Relaxed surfaces of CuAuSc2O4 (R-3m)

Miller indices refer to the conventional cell with roughly a = 3.2 Å, c = 35.2 Å. A slab's termination, or an adsorbate's site, needn't be the most stable one. Unless it was free, the lattice is the bulk crystal's, which may come from another functional.

A (10-14) slab (4 Au, 4 Cu, 16 O and 8 Sc atoms), relaxed in r2SCAN:
32
Lattice="3.2356 0 0 0 12.319 0 0 0 24.1471" pbc="T T F"
O 0 6.394 7.549
O 0 0.017 7.655
Au 0 4.457 8.131
Sc 1.618 1.071 8.221
Sc 1.618 7.408 8.177
Cu 0 10.613 8.196
O 0 2.481 8.634
O 0 8.836 8.586
O 1.618 0.923 10.245
O 1.618 7.292 10.199
Sc 0 2.25 10.724
Sc 0 8.613 10.677
Au 1.618 5.339 10.796
Cu 1.618 11.509 10.812
O 1.618 9.77 11.34
O 1.618 3.391 11.393
O 0 1.699 12.807
O 0 8.078 12.754
Cu 0 12.279 13.335
Au 0 6.13 13.351
Sc 1.618 9.219 13.423
Sc 1.618 2.856 13.47
O 0 4.177 13.949
O 0 10.546 13.902
O 1.618 8.988 15.513
O 1.618 2.633 15.561
Sc 0 10.398 15.926
Cu 1.618 0.856 15.951
Sc 0 4.061 15.97
Au 1.618 7.013 16.016
O 1.618 11.452 16.492
O 1.618 5.075 16.598

A (10-14) slab (6 Au, 6 Cu, 24 O and 12 Sc atoms), relaxed in r2SCAN with the first 16 atoms held:
48
Lattice="3.2356 0 0 0 12.319 0 0 0 29.4874" pbc="T T F"
O 0 8.102 12.79
O 0 1.745 12.853
Cu 0 0 13.409
Sc 1.618 2.988 13.438
Au 0 6.159 13.409
Sc 1.618 9.331 13.38
O 0 4.217 14.027
O 0 10.574 13.964
O 1.618 2.595 15.523
O 1.618 8.952 15.46
Sc 0 10.18 16.05
Cu 1.618 0.85 16.079
Sc 0 3.838 16.108
Au 1.618 7.009 16.079
O 1.618 11.424 16.634
O 1.618 5.067 16.697
O 0 6.387 7.551
O 0 0.013 7.667
Au 0 4.448 8.136
Sc 1.618 1.075 8.224
Sc 1.618 7.406 8.173
Cu 0 10.607 8.211
O 0 8.826 8.597
O 0 2.475 8.654
O 1.618 7.274 10.197
O 1.618 0.908 10.251
Sc 0 8.563 10.693
Sc 0 2.203 10.751
Au 1.618 5.331 10.795
Cu 1.618 11.489 10.779
O 1.618 9.755 11.307
O 1.618 3.383 11.366
O 0 9.786 18.121
O 0 3.414 18.181
Cu 0 1.68 18.708
Au 0 7.838 18.692
Sc 1.618 10.965 18.737
Sc 1.618 4.606 18.794
O 0 12.261 19.237
O 0 5.895 19.29
O 1.618 10.693 20.834
O 1.618 4.342 20.891
Cu 1.618 2.562 21.276
Sc 0 5.762 21.315
Sc 0 12.094 21.264
Au 1.618 8.721 21.351
O 1.618 0.836 21.82
O 1.618 6.782 21.936
